Relaxed point defects in MgZn4Se5 (I-4)

Each is one defect in a periodic cell, named by the atoms that it adds and removes. Nearby atoms may have rearranged, and its site needn't be the most stable one. Unless it was free, the lattice is the bulk crystal's, which may come from another functional.

Zn in place of one Se atom (Mg5Se24Zn21, charge -1, atomic moments summing to 0.5 μB), relaxed in r2SCAN+rVV10:
50
Lattice="0 9.0063 -5.7032 9.0063 0 -5.7032 -4.5031 -4.5031 -8.5548" pbc="T T T"
Zn 1.728 3.566 -17.124
Se 4.513 0.025 -15.657
Se 2.557 5.384 -15.719
Se 0.896 1.797 -15.648
Zn -0.907 2.693 -14.257
Mg 4.5 4.571 -14.28
Zn 2.71 0.927 -14.237
Mg 4.594 -4.305 -14.045
Se 1.684 -0.925 -12.993
Se -1.929 0.878 -12.971
Se 3.599 2.7 -12.806
Se -0.09 4.46 -12.773
Se 5.523 6.36 -12.77
Se 5.303 -2.376 -12.483
Mg -0.117 0 -11.451
Zn -3.613 1.777 -11.417
Zn 5.524 1.847 -11.439
Zn 1.8 3.613 -11.435
Zn 7.317 5.442 -11.396
Zn -1.835 5.503 -11.356
Zn 3.654 7.187 -11.43
Zn 3.072 -1.43 -11.033
Zn 4.867 0.005 -10.077
Se -2.667 3.597 -10.057
Se 0.897 1.844 -10.03
Se 6.441 3.642 -10.028
Se 2.723 5.406 -10.024
Se -0.973 -1.84 -9.87
Se -0.798 7.152 -9.885
Se 8.098 7.227 -9.912
Zn 2.569 0.253 -9.131
Zn -0.843 2.794 -8.633
Zn 0.829 -2.817 -8.492
Zn -2.748 -0.863 -8.454
Zn 6.431 -0.835 -8.509
Zn 8.15 2.735 -8.547
Mg 4.51 4.356 -8.531
Zn 1.004 6.292 -8.524
Se -1.737 1.016 -7.253
Se 3.507 2.362 -7.319
Se 1.827 -1.029 -7.165
Se 0.059 4.508 -7.15
Se 7.292 0.974 -7.089
Se 1.829 8.135 -7.105
Zn 5.331 1.743 -5.843
Zn 1.872 3.468 -5.847
Mg 0.016 0.01 -5.705
Se 4.482 -0.003 -4.297
Se 0.97 1.852 -4.228
Zn 2.733 0.9 -2.823

Zn in place of one Se atom (Mg5Se24Zn21, charge -3, atomic moments summing to 0.5 μB), relaxed in r2SCAN+rVV10:
50
Lattice="0 9.0063 -5.7032 9.0063 0 -5.7032 -4.5031 -4.5031 -8.5548" pbc="T T T"
Zn 1.81 3.735 -17.043
Se 4.494 -0.014 -15.687
Se 0.887 1.842 -15.74
Zn 2.652 0.947 -14.323
Zn -0.865 2.707 -14.268
Mg 4.432 4.711 -14.321
Mg -4.45 4.454 -14.19
Se 1.82 -0.9 -12.997
Se 3.524 2.757 -12.948
Se 0.039 4.52 -12.893
Se -1.859 0.989 -12.816
Se 5.51 6.283 -12.643
Zn 3.924 -1.169 -11.585
Zn 5.026 1.202 -11.645
Zn 3.596 7.219 -11.46
Mg 0.077 0.04 -11.429
Zn 1.801 3.596 -11.447
Zn -1.713 5.431 -11.421
Zn -3.635 1.819 -11.346
Zn 7.161 5.224 -11.21
Se 2.708 -3.321 -10.187
Se 6.297 3.278 -10.062
Se -0.88 -1.847 -10.007
Se 0.815 1.958 -9.955
Se -2.718 3.663 -10.032
Se 2.749 5.375 -10.046
Se 8.044 7.133 -9.873
Se -0.795 7.049 -9.85
Zn 4.539 0.036 -9.635
Zn 2.693 0.926 -8.66
Zn 0.987 -2.67 -8.595
Zn 6.282 -0.995 -8.605
Zn -2.645 -0.905 -8.619
Zn -0.957 2.803 -8.559
Mg 4.552 4.334 -8.578
Zn 8.041 2.655 -8.5
Zn 1.017 6.165 -8.536
Se -1.826 0.945 -7.266
Se 1.873 8.04 -7.185
Se -3.455 -2.668 -7.147
Se 1.752 -0.909 -7.095
Se 7.23 0.873 -7.061
Se 3.462 2.691 -6.987
Se -0.012 4.499 -7.047
Zn 5.373 1.783 -5.767
Mg -0.118 -0.026 -5.642
Zn 1.758 3.632 -5.594
Se 4.502 -0.007 -4.301
Se 0.904 1.823 -4.174
Zn 2.736 0.872 -2.869

Se in place of one Zn atom (Mg10Se51Zn39, charge +2), relaxed in r2SCAN+rVV10:
100
Lattice="-9.0063 -9.0063 -5.7032 -13.5094 4.5031 -2.8516 9.0063 0 -11.4064" pbc="T T T"
Se -8.983 -4.527 -18.53
Zn -3.633 -7.243 -17.112
Zn -7.203 -5.418 -17.072
Mg -8.93 -0.028 -17.052
Zn -10.658 -3.656 -17.018
Se -11.666 -5.444 -15.74
Se -2.662 -5.447 -15.743
Se -15.351 -3.577 -15.743
Se -6.349 -3.565 -15.739
Se -4.503 0.008 -15.674
Se -9.927 -1.841 -15.607
Se 0.92 -7.246 -15.538
Zn -9.893 -6.281 -14.259
Zn -0.978 -6.231 -14.197
Mg -13.502 -4.497 -14.248
Mg -4.515 -4.496 -14.244
Zn -8.082 -2.727 -14.241
Zn 0.795 -2.679 -14.182
Zn -11.717 -0.894 -14.223
Zn -2.743 -0.883 -14.232
Zn -6.28 0.895 -14.243
Se -7.156 -0.927 -12.879
Se 1.862 -0.933 -12.887
Se -10.85 0.939 -12.885
Se -1.842 0.934 -12.884
Se -5.425 -6.358 -12.775
Se -17.997 -4.508 -12.84
Se -9.005 -4.501 -12.833
Se 0.002 -4.506 -12.804
Se -12.568 -2.652 -12.773
Se -3.56 -2.658 -12.774
Se 5.442 -2.639 -12.766
Se -5.437 2.659 -12.762
Zn -3.603 -7.223 -11.415
Zn -16.228 -5.412 -11.401
Zn -7.223 -5.404 -11.43
Zn -10.778 -3.609 -11.415
Zn -1.789 -3.588 -11.375
Zn -14.383 -1.764 -11.406
Zn -5.383 -1.754 -11.428
Zn 3.609 -1.778 -11.396
Mg -9.001 0.013 -11.405
Mg 0 0.002 -11.397
Zn -3.602 1.764 -11.415
Zn -7.244 3.603 -11.403
Se -15.358 -3.565 -10.053
Se -6.342 -3.572 -10.062
Se -11.67 -5.429 -10.037
Se -2.638 -5.45 -10.034
Se -13.497 0.004 -9.978
Se -4.502 0.002 -9.977
Se 4.499 0 -9.974
Se -8.071 -7.152 -9.939
Se -9.95 -1.85 -9.93
Se -0.921 -1.849 -9.914
Se 0.935 1.842 -9.917
Se -8.073 1.856 -9.92
Zn -6.331 -8.211 -8.633
Zn -9.941 -6.359 -8.622
Mg -13.517 -4.504 -8.55
Mg -4.466 -4.437 -8.611
Zn 0.91 -2.718 -8.553
Zn -8.053 -2.63 -8.649
Zn -2.713 -0.879 -8.566
Zn -6.274 0.919 -8.568
Zn -9.913 2.72 -8.569
Zn -17.011 -2.772 -8.476
Zn -11.726 -0.882 -8.547
Zn 2.725 0.894 -8.544
Se -10.867 -8.07 -7.182
Se -9.105 -4.43 -7.219
Se -16.146 -0.92 -7.187
Se -7.159 -0.915 -7.186
Se 1.853 -0.929 -7.184
Se -10.853 0.938 -7.183
Se -1.849 0.939 -7.191
Se -14.443 -6.351 -7.074
Se -5.332 -6.429 -7.14
Se -3.55 -2.652 -7.074
Se -12.585 -2.644 -7.08
Se -5.436 2.658 -7.074
Zn -5.343 -1.678 -5.786
Se -7.227 -5.396 -5.702
Zn -1.746 -3.595 -5.704
Zn -14.4 -1.772 -5.681
Mg -9.011 0.023 -5.706
Mg -0.005 -0.008 -5.725
Zn -12.615 1.758 -5.715
Zn -3.603 1.782 -5.728
Zn -10.875 -3.563 -5.629
Se -6.324 -3.465 -4.263
Se -4.495 0.015 -4.267
Se -11.646 3.549 -4.329
Se -9.949 -1.828 -4.222
Se -0.924 -1.844 -4.219
Se -8.06 1.85 -4.22
Zn -2.716 -0.909 -2.856
Zn -9.886 2.7 -2.855
Mg -13.538 4.431 -2.91
Zn -6.281 0.907 -2.844
